Relaxed structures from a DFT study of an O vacancy near the interface of amorphous Al2O3 on amorphous SiO2

They can include metastable forms and reference structures, such as a clean host or a free molecule. Learned potentials proposed many of the starting structures, and made any amorphous part.

A periodic cell (Al52O147Si35, charge +1, net moment 1 μB), relaxed in r2SCAN:
234
Lattice="11 0 0 0 11 0 0 0 24.3453" pbc="T T T"
O 2.768 6.368 0.128
Al 2.404 8.287 0.122
Al 5.325 0.97 0.164
Al 2.499 2.907 0.164
Si 7.176 7.401 0.221
O 1.082 1.907 0.395
Si 8.925 5.111 0.375
O 4.229 8.601 0.448
O 4.058 2.151 0.546
Al 5.98 4.795 0.558
O 2.389 10.145 0.566
Al 0.924 0.158 0.738
Al 10.533 2.76 0.836
O 9.449 1.487 1.146
O 7.649 4.346 1.071
O 6.127 6.516 1.143
O 8.132 8.309 1.216
Al 9.884 7.755 1.254
O 9.632 6.015 1.569
Al 3.872 9.92 1.662
O 5.118 0.159 1.758
O 2.64 3.78 1.759
O 1.89 7.915 1.768
Al 2.383 6.211 1.957
O 5.442 4.104 2.057
Al 4.155 2.973 2.215
O 10.928 3.525 2.369
Al 8.512 1.25 2.548
O 0.655 10.817 2.477
O 10.527 8.524 2.622
Al 7.409 9.086 2.826
O 7.492 10.825 2.763
Al 5.449 6.75 2.897
O 5.793 8.45 2.892
Al 1.276 9.141 2.915
Al 7.13 4.096 2.987
Al 10.322 5.125 2.983
O 1.179 5.505 3.008
O 7.089 2.261 3.068
Al 1.498 3.657 3.229
O 3.71 6.372 3.16
O 3.063 9.836 3.205
Al 5.924 0.854 3.267
O 4.432 1.991 3.638
O 8.762 4.374 3.636
Al 0.339 0.833 3.897
O 9.624 1.344 3.931
O 1.674 1.961 3.863
O 6.38 5.596 3.908
O 8.372 8.368 4.077
O 10.135 6.26 4.297
O 2.782 4.034 4.426
Al 10.19 7.983 4.353
O 0.981 8.506 4.542
Al 3.867 10.247 4.716
O 5.548 10.804 4.672
Al 3.027 5.726 4.794
Al 3.172 2.309 5.001
Al 9.124 5.178 5.331
Al 9.433 2.36 5.379
O 10.889 3.333 5.36
O 0.256 10.869 5.431
O 2.994 0.51 5.6
O 3.557 8.763 5.635
O 4.418 5.679 5.808
Al 6.224 5.922 5.755
Al 7.88 8.202 5.802
O 8.376 3.626 6.011
O 7.997 6.373 5.993
Al 1.87 8.285 6.004
O 2 6.546 6.146
O 6.098 7.714 6.147
O 7.974 10.03 6.094
Al 6.502 0.013 6.226
O 9.829 8.335 6.175
Al 9.694 10.416 6.43
Al 1.591 0.124 6.585
O 6.561 1.658 6.578
O 9.517 1.228 6.707
O 3.545 2.934 6.682
O 10.292 5.468 6.708
Al 4.727 8.488 6.916
Al 0.003 3.924 6.995
O 6.116 4.578 7.012
Al 7.129 3.15 7.138
Al 4.354 4.527 7.267
O 5.592 9.975 7.254
O 1.68 9.495 7.358
Al 9.815 6.891 7.62
O 1.272 1.442 7.686
O 1.569 4.212 7.662
Al 1.858 5.918 7.899
Al 2.531 2.783 8.246
O 10.116 10.476 8.172
Al 10.515 1.307 8.324
O 10.138 3.106 8.341
O 3.58 5.867 8.33
O 0.46 6.961 8.451
O 8.75 8.112 8.501
O 3.988 8.743 8.538
O 8.72 5.69 8.747
O 7.378 3.281 8.941
O 4.266 3.599 8.966
Al 2.422 9.382 9.026
Al 5.702 9.61 9.003
Al 8.927 9.705 9.216
Al 8.998 4.037 9.331
O 7.318 10.396 9.307
Al 7.739 6.992 9.407
O 6.216 7.917 9.617
O 5.048 0.123 9.71
Al 5.848 3.644 9.82
O 1.926 2.719 9.929
O 2.422 10.861 9.969
Al 3.737 5.328 10.127
O 1.758 5.452 10.112
O 10.831 1.033 10.165
Al 0.673 6.88 10.234
O 1.891 8.204 10.312
O 5.629 5.287 10.384
Al 6.666 0.652 10.505
Al 1.576 1.237 10.818
O 9.516 9.865 10.826
O 8.293 1.229 10.916
O 9.806 4.148 10.876
O 5.915 2.407 11.096
O 7.778 6.747 11.14
O 4.002 6.857 11.128
Al 4.026 10.833 11.111
Si 9.649 0.413 11.194
Al 1.506 3.959 11.249
Al 5.859 6.971 11.224
O 10.314 7.256 11.175
Si 2.934 7.98 11.624
O 3.313 4.157 11.666
O 3.7 9.319 11.866
O 5.814 10.922 11.937
O 3.077 0.973 12.076
Si 9.054 7.075 12.146
O 0.941 2.374 12.189
O 7.6 3.984 12.2
Si 9.182 4.287 12.371
Si 6.439 2.973 12.585
O 0.899 4.985 12.559
O 10.191 0.616 12.705
O 1.998 7.394 12.785
O 6.016 7.775 12.786
O 9.264 5.746 13.04
O 8.589 8.245 13.156
Si 10.782 2.006 13.306
O 5.313 3.888 13.308
Si 3.704 4.035 13.263
O 9.728 3.195 13.399
Si 6.105 0.256 13.495
O 6.863 1.706 13.503
Si 1.632 5.991 13.554
Si 3.25 1.112 13.708
Si 7.087 8.422 13.793
O 3.122 2.699 13.998
O 3.059 5.311 14.032
O 6.911 10.028 14.117
O 4.666 0.508 14.186
O 2.152 0.226 14.482
O 0.663 6.397 14.768
O 0.151 1.745 14.85
O 7.02 7.735 15.262
Si 1.069 0.66 15.604
Si 10.973 6.551 16.198
O 0.272 10.395 16.173
O 10.327 8.023 16.428
O 9.797 5.464 16.481
O 1.813 1.364 16.833
Si 6.855 7.884 16.85
O 1.136 6.346 17.298
O 5.385 7.359 17.289
Si 10.666 9.367 17.256
O 7.07 9.465 17.281
O 8.116 1.237 17.612
O 7.789 6.781 17.587
O 1.717 3.808 17.672
Si 8.819 5.56 17.776
O 8.151 4.064 17.986
O 3.165 8.373 17.994
O 9.421 10.026 18.028
Si 1.855 2.282 18.132
Si 7.937 10.63 18.056
Si 1.866 5.298 18.257
O 3.421 5.75 18.322
Si 4.205 7.178 18.332
O 0.654 8.989 18.475
Si 7.968 2.561 18.603
O 3.275 2.053 18.882
O 9.721 6.083 19.038
Si 2.139 9.043 19.034
O 0.716 1.819 19.221
O 6.492 2.31 19.269
O 2.543 10.567 19.269
O 7.255 10.78 19.537
O 1.128 5.29 19.719
Si 3.291 0.822 19.932
O 9.022 2.469 19.861
O 4.681 7.351 19.903
O 4.789 0.404 20.226
Si 6.3 0.948 20.151
Si 10.678 5.737 20.287
O 2.264 8.2 20.436
Si 0.755 1.397 20.798
O 9.788 4.7 21.13
Si 3.595 7.53 21.084
O 10.951 0.042 21.177
O 2.338 1.244 21.206
Si 9.531 3.138 21.255
O -0.001 6.839 21.436
O 6.596 1.27 21.68
O 10.974 2.51 21.67
O 3.253 6.167 21.874
O 4.11 8.562 22.224
O 9.822 8.988 22.15
O 8.44 2.912 22.427
Si 10.107 10.559 22.486
Si 10.951 7.927 22.582
O 8.723 0.319 22.744
Si 7.673 1.543 22.831
O 2.458 4.042 23.246
Si 3.37 5.351 23.261
Si 5.032 9.091 23.421
O 5.096 10.662 23.424
O 6.46 8.316 23.473
O 4.906 4.956 23.598
O 8.145 6.285 23.843
O 10.958 10.509 23.838
O 10.809 7.551 24.136
O 6.839 1.726 24.196
O 10.029 4.12 24.187

A periodic cell (Al52O147Si35, charge +1, net moment 1 μB), relaxed in r2SCAN:
234
Lattice="11 0 0 0 11 0 0 0 24.3453" pbc="T T T"
Al 2.501 8.334 0.049
Al 5.339 0.96 0.137
Al 2.49 2.881 0.145
O 2.811 6.401 0.115
Si 7.139 7.372 0.214
O 1.059 1.897 0.359
Si 8.896 5.099 0.371
O 4.062 2.132 0.492
O 2.439 10.204 0.514
Al 5.962 4.779 0.555
O 4.292 8.642 0.568
Al 0.932 0.153 0.709
Al 10.518 2.75 0.828
O 9.436 1.475 1.136
O 7.628 4.325 1.072
O 6.093 6.502 1.15
Al 9.84 7.75 1.246
O 8.084 8.302 1.2
O 9.58 6.011 1.57
O 1.874 7.982 1.683
Al 3.844 9.987 1.681
O 5.123 0.188 1.753
O 2.634 3.697 1.752
Al 2.365 6.293 1.93
O 5.425 4.075 2.045
Al 4.156 2.923 2.183
O 10.91 3.503 2.369
O 0.651 10.815 2.448
Al 8.507 1.237 2.542
O 10.512 8.508 2.608
Al 7.402 9.072 2.838
O 7.487 10.812 2.766
O 1.159 5.508 2.902
Al 5.43 6.744 2.908
Al 1.253 9.142 2.893
Al 7.117 4.085 2.982
Al 10.307 5.115 2.957
O 5.804 8.427 2.96
O 7.088 2.251 3.072
Al 1.498 3.656 3.189
O 3.678 6.397 3.156
O 3.041 9.858 3.212
Al 5.926 0.853 3.276
O 4.42 1.984 3.637
O 8.749 4.373 3.628
Al 0.334 0.827 3.881
O 9.619 1.33 3.924
O 1.662 1.961 3.858
O 6.353 5.571 3.903
O 8.384 8.35 4.073
O 10.162 6.231 4.294
Al 10.192 7.957 4.345
O 2.739 4.051 4.421
O 0.982 8.488 4.517
Al 3.861 10.252 4.723
O 5.543 10.803 4.674
Al 3.022 5.731 4.793
Al 3.15 2.318 4.991
Al 9.131 5.155 5.321
Al 9.423 2.341 5.377
O 10.869 3.322 5.366
O 0.254 10.854 5.415
O 2.987 0.515 5.602
O 3.552 8.759 5.628
Al 6.222 5.906 5.748
O 4.411 5.678 5.805
Al 7.878 8.182 5.795
O 8.363 3.609 6.002
O 7.997 6.354 5.97
Al 1.863 8.287 5.991
O 1.989 6.547 6.14
O 7.971 10.011 6.087
Al 6.502 -0.001 6.226
O 6.1 7.695 6.157
O 9.834 8.317 6.17
Al 9.692 10.396 6.423
Al 1.582 0.124 6.577
O 6.558 1.642 6.586
O 9.512 1.206 6.701
O 3.527 2.94 6.671
O 10.283 5.455 6.712
Al 4.722 8.473 6.91
Al 10.99 3.909 6.998
O 6.105 4.566 7.007
Al 7.121 3.14 7.135
O 5.585 9.961 7.246
Al 4.343 4.523 7.262
O 1.672 9.492 7.348
Al 9.809 6.88 7.618
O 1.26 1.437 7.682
O 1.553 4.207 7.667
Al 1.842 5.915 7.888
Al 2.521 2.781 8.243
O 10.112 10.459 8.166
Al 10.505 1.292 8.32
O 10.122 3.089 8.34
O 3.562 5.859 8.325
O 0.449 6.955 8.452
O 8.74 8.101 8.494
O 3.978 8.733 8.53
O 8.711 5.68 8.749
O 7.37 3.276 8.938
O 4.254 3.591 8.958
Al 2.414 9.378 9.017
Al 5.693 9.601 8.996
Al 8.917 9.694 9.209
Al 8.99 4.026 9.332
O 7.309 10.39 9.295
Al 7.731 6.983 9.406
O 6.209 7.911 9.613
O 5.04 0.114 9.702
Al 5.836 3.64 9.811
O 1.916 2.714 9.928
O 2.415 10.856 9.963
Al 3.721 5.322 10.123
O 1.744 5.448 10.123
O 10.823 1.018 10.162
Al 0.661 6.876 10.236
O 1.879 8.203 10.304
O 5.617 5.282 10.375
Al 6.658 0.645 10.493
Al 1.567 1.23 10.814
O 9.498 9.852 10.822
O 8.285 1.221 10.906
O 9.818 4.142 10.87
O 5.904 2.399 11.084
O 7.767 6.742 11.141
O 3.99 6.854 11.117
Al 4.018 10.828 11.104
Si 9.638 0.4 11.189
Al 5.846 6.966 11.215
O 10.304 7.25 11.184
Al 1.494 3.953 11.252
Si 2.924 7.977 11.614
O 3.308 4.152 11.658
O 3.689 9.315 11.86
O 5.807 10.917 11.927
O 3.07 0.967 12.074
O 0.931 2.362 12.188
O 7.601 3.973 12.167
Si 9.041 7.064 12.153
Si 9.182 4.276 12.361
Si 6.44 2.967 12.568
O 0.901 4.968 12.581
O 10.181 0.601 12.701
O 1.988 7.387 12.773
O 5.995 7.773 12.774
O 9.257 5.73 13.039
O 8.566 8.217 13.18
Si 10.771 1.992 13.301
O 5.319 3.887 13.292
Si 3.711 4.037 13.252
O 9.713 3.179 13.39
Si 6.104 0.255 13.483
O 6.866 1.703 13.488
Si 1.641 5.987 13.556
Si 3.252 1.117 13.704
Si 7.056 8.415 13.793
O 3.126 2.705 13.99
O 3.078 5.319 14.021
O 6.907 10.025 14.106
O 4.669 0.512 14.179
O 2.161 0.241 14.498
O 0.137 1.736 14.847
O 0.694 6.402 14.783
O 6.93 7.739 15.267
Si 1.076 0.68 15.615
Si 0.017 6.562 16.217
O 0.305 10.406 16.199
O 10.355 8.03 16.439
O 9.854 5.46 16.5
O 1.804 1.419 16.834
Si 6.855 7.901 16.86
O 1.193 6.385 17.313
Si 10.683 9.377 17.269
O 7.101 9.484 17.257
O 5.414 7.411 17.424
O 7.812 6.781 17.536
O 8.13 1.252 17.606
O 1.832 3.868 17.676
Si 8.841 5.571 17.766
O 8.173 4.075 17.99
O 9.438 10.043 18.032
Si 7.954 10.646 18.047
Si 1.9 2.335 18.13
O 3.195 8.46 18.086
Si 1.903 5.347 18.299
O 3.438 5.848 18.471
Si 4.228 7.272 18.459
O 0.655 8.999 18.5
Si 7.981 2.571 18.603
O 3.322 2.057 18.862
O 9.719 6.129 19.03
Si 2.118 9.094 19.098
O 0.759 1.917 19.235
O 6.503 2.316 19.268
O 2.486 10.621 19.359
O 7.258 10.784 19.522
O 1.101 5.282 19.722
O 9.032 2.463 19.863
Si 3.306 0.867 19.954
O 4.67 7.496 20.046
Si 6.309 0.95 20.144
O 4.796 0.403 20.227
Si 10.656 5.753 20.284
O 2.214 8.243 20.501
Si 0.792 1.482 20.809
O 9.733 4.725 21.102
O 0.018 0.108 21.181
O 2.379 1.358 21.225
Si 3.516 7.554 21.175
Si 9.521 3.16 21.251
O 10.992 6.836 21.437
O 6.61 1.258 21.674
O 10.977 2.574 21.677
O 3.224 6.129 21.855
O 9.86 9.026 22.064
O 8.428 2.929 22.42
O 3.87 8.505 22.483
Si 10.149 10.58 22.454
Si 10.925 7.932 22.575
O 8.768 0.347 22.716
Si 7.691 1.543 22.819
O 2.43 4.052 23.264
Si 3.364 5.341 23.262
O 6.406 8.247 23.432
O 5.131 10.638 23.398
Si 5.018 9.077 23.492
O 4.901 4.939 23.582
O 8.087 6.248 23.834
O 10.97 10.476 23.823
O 10.663 7.52 24.093
O 6.857 1.705 24.187
O 10.011 4.117 24.19

A periodic cell (Al52O147Si35, charge +2), relaxed in r2SCAN:
234
Lattice="11 0 0 0 11 0 0 0 24.3453" pbc="T T T"
O 2.942 6.382 0.044
O 2.076 9.833 0.127
Al 2.511 2.977 0.227
Si 7.27 7.487 0.189
Al 2.59 8.198 0.242
Al 5.154 1.001 0.295
Al 6.112 3.982 0.289
Si 9.093 5.181 0.275
O 1.112 1.879 0.41
O 4.348 8.696 0.544
Al 0.947 0.042 0.619
O 3.934 2.126 0.82
Al 10.633 2.832 0.846
O 7.774 4.436 0.836
O 9.316 1.806 1.124
O 6.355 6.563 1.094
Al 10.063 7.883 1.188
O 8.273 8.391 1.166
O 9.769 6.105 1.484
O 2.749 4.14 1.594
O 5.355 0.11 1.812
O 1.902 7.685 1.782
Al 2.511 5.952 1.917
O 5.591 3.979 1.986
Al 4.655 9.518 2.088
O 0.111 3.666 2.363
O 0.921 10.773 2.425
Al 4.052 3.235 2.496
Al 8.62 1.315 2.574
O 10.619 8.604 2.614
Al 5.604 6.657 2.713
O 5.928 8.478 2.797
Al 1.461 9.053 2.85
Al 7.622 9.13 2.775
O 7.671 10.859 2.818
Al 7.196 4.117 2.949
Al 10.38 5.211 2.933
O 3.886 6.347 3.037
O 7.223 2.294 3.159
O 3.294 9.674 3.17
Al 6.029 0.92 3.326
O 1.433 5.503 3.39
O 8.848 4.418 3.543
O 4.554 1.956 3.663
Al 1.306 3.636 3.734
O 9.852 1.384 3.846
O 6.465 5.589 3.843
Al 0.5 0.692 3.86
O 1.739 1.916 3.991
O 8.45 8.375 4.069
O 3.095 3.899 4.181
O 10.171 6.323 4.235
Al 10.294 8.039 4.338
O 1.102 8.495 4.506
Al 3.018 5.715 4.634
O 5.628 10.744 4.644
Al 3.945 10.18 4.754
Al 3.334 2.2 5.008
O 0.072 3.481 5.222
Al 9.597 2.4 5.276
Al 9.156 5.248 5.267
O 0.344 10.796 5.41
O 3.085 0.441 5.614
O 4.414 5.656 5.7
Al 6.225 5.939 5.675
O 3.608 8.717 5.669
Al 7.934 8.206 5.79
O 8.528 3.635 5.937
O 8.008 6.384 5.933
Al 1.918 8.24 6.014
O 2.033 6.505 6.145
O 6.128 7.722 6.106
O 8.045 10.034 6.086
O 9.909 8.348 6.153
Al 6.565 10.993 6.219
Al 9.767 10.427 6.4
O 6.664 1.659 6.471
Al 1.658 0.084 6.593
O 9.682 1.273 6.595
O 3.572 2.932 6.63
O 10.324 5.511 6.644
O 6.158 4.551 6.878
Al 7.22 3.161 7.04
Al 0.058 3.993 6.96
Al 4.777 8.46 6.951
Al 4.394 4.531 7.186
O 5.632 9.973 7.242
O 1.718 9.465 7.371
O 1.627 4.21 7.628
Al 9.885 6.917 7.614
O 1.343 1.435 7.654
Al 1.93 5.917 7.917
O 10.124 10.531 8.141
Al 2.592 2.78 8.236
Al 10.591 1.336 8.293
O 10.19 3.137 8.271
O 3.669 5.872 8.282
O 0.505 6.951 8.447
O 8.789 8.138 8.455
O 4.029 8.759 8.556
O 8.775 5.714 8.707
O 7.427 3.302 8.853
O 4.312 3.586 8.899
Al 2.458 9.382 9.049
Al 5.72 9.632 9.007
Al 8.943 9.735 9.181
Al 9.04 4.055 9.284
O 7.334 10.423 9.287
Al 7.79 7.013 9.38
O 6.259 7.925 9.575
O 5.061 0.141 9.711
Al 5.897 3.645 9.757
O 1.972 2.709 9.916
O 1.822 5.45 10.039
O 2.443 10.869 9.979
O 10.861 1.064 10.133
Al 3.794 5.329 10.097
Al 0.709 6.867 10.24
O 5.675 5.286 10.326
O 1.928 8.191 10.313
Al 6.683 0.673 10.5
Al 1.598 1.24 10.834
O 9.841 4.147 10.83
O 9.547 9.881 10.782
O 8.318 1.244 10.891
O 5.948 2.427 11.051
O 4.041 6.842 11.109
O 7.812 6.758 11.11
Al 4.048 10.849 11.132
Si 9.677 0.428 11.155
Al 1.55 3.966 11.222
Al 5.898 6.977 11.186
O 10.338 7.272 11.156
O 3.345 4.161 11.64
Si 2.983 7.972 11.619
O 3.765 9.303 11.826
O 5.822 10.961 11.934
O 7.632 3.993 12.145
Si 9.08 7.078 12.135
O 3.043 0.909 12.151
O 0.969 2.4 12.183
Si 9.214 4.284 12.328
Si 6.462 3 12.549
O 0.925 5.049 12.476
O 10.239 0.612 12.658
O 6.039 7.805 12.731
O 2.047 7.419 12.795
O 9.296 5.738 13.004
Si 3.73 4.047 13.244
O 8.601 8.221 13.171
Si 10.803 1.999 13.289
O 5.343 3.927 13.266
O 9.753 3.193 13.361
Si 6.133 0.283 13.492
O 6.877 1.74 13.479
Si 1.637 6.012 13.535
Si 3.269 1.111 13.781
Si 7.085 8.438 13.771
O 3.17 2.712 13.991
O 3.05 5.306 14.012
O 6.959 10.052 14.082
O 4.703 0.507 14.207
O 2.221 0.298 14.698
O 0.633 6.402 14.73
O 0.122 1.7 14.834
O 6.907 7.764 15.238
Si 1.036 0.717 15.724
Si 10.914 6.532 16.158
O 0.284 10.436 16.345
O 9.682 5.485 16.378
O 10.336 8.027 16.444
Si 6.701 7.852 16.826
O 1.607 1.579 16.953
O 1.054 6.211 17.248
O 5.224 7.315 17.255
O 6.926 9.414 17.326
Si 10.604 9.351 17.336
O 7.636 6.716 17.513
O 8.02 1.173 17.625
Si 8.658 5.482 17.637
O 7.989 3.982 17.798
O 2.963 8.24 18.022
O 9.291 9.956 18.052
Si 7.808 10.577 18.087
O 1.293 3.811 18.25
Si 4.083 7.121 18.348
Si 1.546 2.238 18.401
Si 1.693 5.36 18.433
O 3.29 5.686 18.439
Si 7.806 2.539 18.536
O 0.508 8.929 18.62
O 9.493 5.887 18.976
Si 2.027 8.965 19.109
O 2.966 2.047 19.162
O 6.308 2.283 19.159
O 2.501 10.487 19.2
O 0.433 1.475 19.359
O 7.082 10.785 19.557
O 8.817 2.581 19.848
O 0.979 5.8 19.845
O 4.641 7.415 19.878
Si 3.074 0.71 20.06
Si 6.112 0.976 20.118
O 4.616 0.423 20.338
Si 10.427 5.86 20.265
O 2.249 8.229 20.563
Si 0.451 1.093 20.952
Si 3.617 7.551 21.123
Si 9.422 3.151 21.239
O 9.901 4.663 21.19
O 2.036 0.883 21.337
O 10.202 7.102 21.313
O 10.559 10.827 21.481
O 6.453 1.455 21.609
O 10.724 2.317 21.728
O 3.424 6.124 21.844
O 4.112 8.557 22.324
O 8.288 3.096 22.425
O 9.023 9.036 22.602
Si 9.778 7.642 22.726
Si 7.435 1.777 22.802
Si 9.657 10.543 22.822
O 8.368 0.5 23.016
O 2.595 3.992 23.198
Si 3.536 5.294 23.228
O 6.498 8.386 23.468
Si 5.067 9.171 23.451
O 5.183 10.749 23.46
O 5.056 4.838 23.586
O 8.488 6.549 23.644
O 10.808 7.656 23.949
O 6.44 2.2 24.098
O 10.232 4.21 24.134
O 10.484 10.546 24.182

A periodic cell (Al52O147Si35, charge +1, net moment 1 μB), relaxed in r2SCAN:
234
Lattice="11 0 0 0 11 0 0 0 24.3453" pbc="T T T"
O 2.868 6.308 0.074
Al 2.538 2.963 0.232
Si 7.159 7.25 0.207
Al 5.183 0.956 0.276
Al 2.232 8.059 0.284
Al 6.075 3.937 0.402
Si 8.968 5.039 0.356
O 1.152 1.908 0.511
O 4.135 8.664 0.458
Al 0.824 0.133 0.78
O 3.972 2.108 0.781
O 1.869 9.723 0.761
Al 10.636 2.778 0.942
O 7.753 4.235 1.121
Al 10.058 7.776 1.054
O 8.218 8.214 1.112
O 9.469 1.579 1.232
O 6.197 6.43 1.183
O 9.811 6.021 1.437
O 2.729 4.082 1.636
O 5.302 0.053 1.794
O 1.811 7.513 1.899
Al 2.486 5.872 1.976
Al 4.538 9.465 2.005
O 5.534 3.91 2.088
O 0.074 3.62 2.452
O 10.54 8.596 2.47
Al 8.608 1.229 2.639
Al 4.009 3.178 2.554
O 0.695 10.87 2.555
O 5.849 8.454 2.743
Al 1.405 9.133 2.659
Al 7.576 9.053 2.675
Al 5.542 6.623 2.791
O 7.626 10.787 2.767
Al 7.195 4.068 2.973
Al 10.375 5.201 2.961
O 3.84 6.293 3.111
O 7.203 2.224 3.185
O 3.243 9.705 3.151
Al 5.995 0.852 3.295
O 1.401 5.421 3.482
O 8.84 4.403 3.627
O 4.493 1.865 3.682
Al 1.264 3.597 3.826
O 6.446 5.562 3.906
Al 0.407 0.722 4.006
O 9.744 1.361 3.989
O 8.4 8.384 4.032
O 1.696 1.894 4.117
O 3.091 3.851 4.226
O 10.128 6.36 4.218
Al 10.255 8.083 4.235
O 1.028 8.592 4.406
Al 2.987 5.684 4.66
Al 3.91 10.202 4.712
O 5.613 10.728 4.658
Al 3.318 2.172 5.062
O 0.024 3.445 5.3
Al 9.125 5.279 5.279
Al 9.513 2.414 5.371
O 0.305 10.818 5.53
O 3.57 8.74 5.636
O 3.087 0.427 5.677
O 4.373 5.643 5.747
Al 6.197 5.94 5.71
Al 7.904 8.227 5.751
Al 1.857 8.295 5.906
O 8.486 3.679 6.024
O 7.989 6.415 5.977
O 1.996 6.559 6.1
O 6.086 7.735 6.077
O 9.878 8.367 6.132
O 8.02 10.046 6.093
Al 6.539 0.01 6.216
O 6.625 1.674 6.516
Al 9.735 10.421 6.451
O 10.319 5.536 6.637
Al 1.654 0.091 6.652
O 9.605 1.282 6.693
O 3.554 2.93 6.685
O 6.127 4.578 6.949
Al 4.739 8.495 6.915
Al 0.017 4.011 7.002
Al 7.175 3.176 7.093
Al 4.362 4.542 7.229
O 5.628 9.977 7.249
O 1.705 9.446 7.366
O 1.601 4.247 7.638
Al 9.861 6.95 7.584
O 1.319 1.449 7.7
Al 1.903 5.97 7.832
O 10.123 10.52 8.188
Al 10.558 1.341 8.327
Al 2.55 2.805 8.26
O 10.181 3.155 8.325
O 3.61 5.893 8.305
O 0.489 6.951 8.442
O 8.794 8.144 8.489
O 4.025 8.76 8.548
O 8.759 5.715 8.711
O 7.399 3.307 8.903
O 4.276 3.622 8.949
Al 2.446 9.367 9.033
Al 5.716 9.624 9.002
Al 8.939 9.732 9.223
Al 9.014 4.068 9.316
O 7.327 10.416 9.31
Al 7.784 7.014 9.387
O 6.254 7.926 9.596
O 5.055 0.139 9.707
Al 5.868 3.659 9.797
O 1.947 2.725 9.94
O 2.427 10.859 9.969
Al 3.753 5.339 10.114
O 1.795 5.447 10.126
O 10.842 1.065 10.168
Al 0.701 6.864 10.226
O 1.916 8.192 10.311
O 5.652 5.297 10.361
Al 6.671 0.67 10.506
Al 1.588 1.24 10.831
O 9.53 9.886 10.829
O 8.3 1.248 10.912
O 9.807 4.16 10.866
O 5.929 2.431 11.082
O 7.81 6.754 11.119
O 4.032 6.859 11.12
Al 4.033 10.84 11.114
Si 9.657 0.435 11.193
Al 5.891 6.978 11.203
O 10.342 7.262 11.164
Al 1.536 3.968 11.266
Si 2.961 7.975 11.623
O 3.336 4.16 11.678
O 3.726 9.316 11.852
O 5.811 10.948 11.934
O 3.061 0.946 12.106
Si 9.081 7.083 12.136
O 0.956 2.384 12.202
O 7.609 4.002 12.197
Si 9.193 4.296 12.365
Si 6.444 2.995 12.579
O 0.91 4.996 12.566
O 10.202 0.627 12.702
O 2.03 7.396 12.789
O 6.048 7.792 12.761
O 9.282 5.755 13.03
O 8.614 8.25 13.149
Si 10.791 2.012 13.314
O 5.326 3.909 13.313
Si 3.716 4.043 13.277
O 9.738 3.204 13.392
Si 6.112 0.273 13.491
O 6.861 1.727 13.496
Si 1.637 6.004 13.565
Si 3.252 1.107 13.74
Si 7.109 8.443 13.778
O 3.144 2.699 14.006
O 3.056 5.31 14.05
O 6.945 10.052 14.088
O 4.676 0.5 14.195
O 2.167 0.247 14.565
O 0.654 6.44 14.758
O 0.137 1.733 14.859
O 7.015 7.783 15.256
Si 1.056 0.683 15.664
Si 10.937 6.58 16.182
O 0.271 10.428 16.279
O 9.735 5.506 16.412
O 10.306 8.057 16.444
Si 6.811 7.918 16.843
O 1.76 1.448 16.881
O 5.329 7.386 17.236
O 1.087 6.339 17.285
Si 10.634 9.374 17.326
O 7.026 9.491 17.316
O 7.737 6.803 17.573
O 8.11 1.253 17.671
Si 8.745 5.554 17.7
O 1.56 3.833 17.835
O 8.041 4.071 17.859
O 3.098 8.347 17.999
O 9.37 10.021 18.092
Si 7.89 10.65 18.112
Si 1.708 2.291 18.231
Si 1.811 5.348 18.305
O 3.385 5.747 18.313
Si 4.175 7.179 18.311
Si 7.874 2.618 18.585
O 0.595 8.936 18.552
O 3.098 2.07 19.033
O 9.643 5.976 18.99
Si 2.098 8.986 19.085
O 0.536 1.74 19.246
O 6.373 2.338 19.187
O 2.489 10.522 19.273
O 7.143 10.839 19.569
O 1.107 5.489 19.776
O 8.876 2.692 19.89
O 4.715 7.367 19.856
Si 3.132 0.786 20.016
Si 6.162 1.02 20.13
O 4.664 0.457 20.297
Si 10.615 5.885 20.263
O 2.305 8.146 20.477
Si 0.524 1.332 20.832
Si 3.679 7.519 21.093
O 10.583 0.059 21.199
O 9.863 4.843 21.244
O 10.769 7.216 21.194
O 2.095 1.092 21.261
Si 9.457 3.299 21.285
O 6.458 1.482 21.634
O 10.824 2.523 21.678
O 3.492 6.127 21.885
O 4.148 8.62 22.192
O 8.307 3.13 22.441
O 9.398 9.103 22.404
Si 10.199 7.714 22.617
Si 9.816 10.666 22.594
Si 7.486 1.783 22.8
O 8.46 0.516 22.907
O 2.585 3.968 23.192
Si 3.53 5.268 23.265
O 6.401 8.232 23.53
Si 5.014 9.087 23.453
O 5.205 10.67 23.478
O 5.03 4.768 23.658
O 8.111 6.125 23.812
O 10.763 10.764 23.848
O 0.246 7.823 23.952
O 6.498 2.153 24.124
O 10.104 4.056 24.208
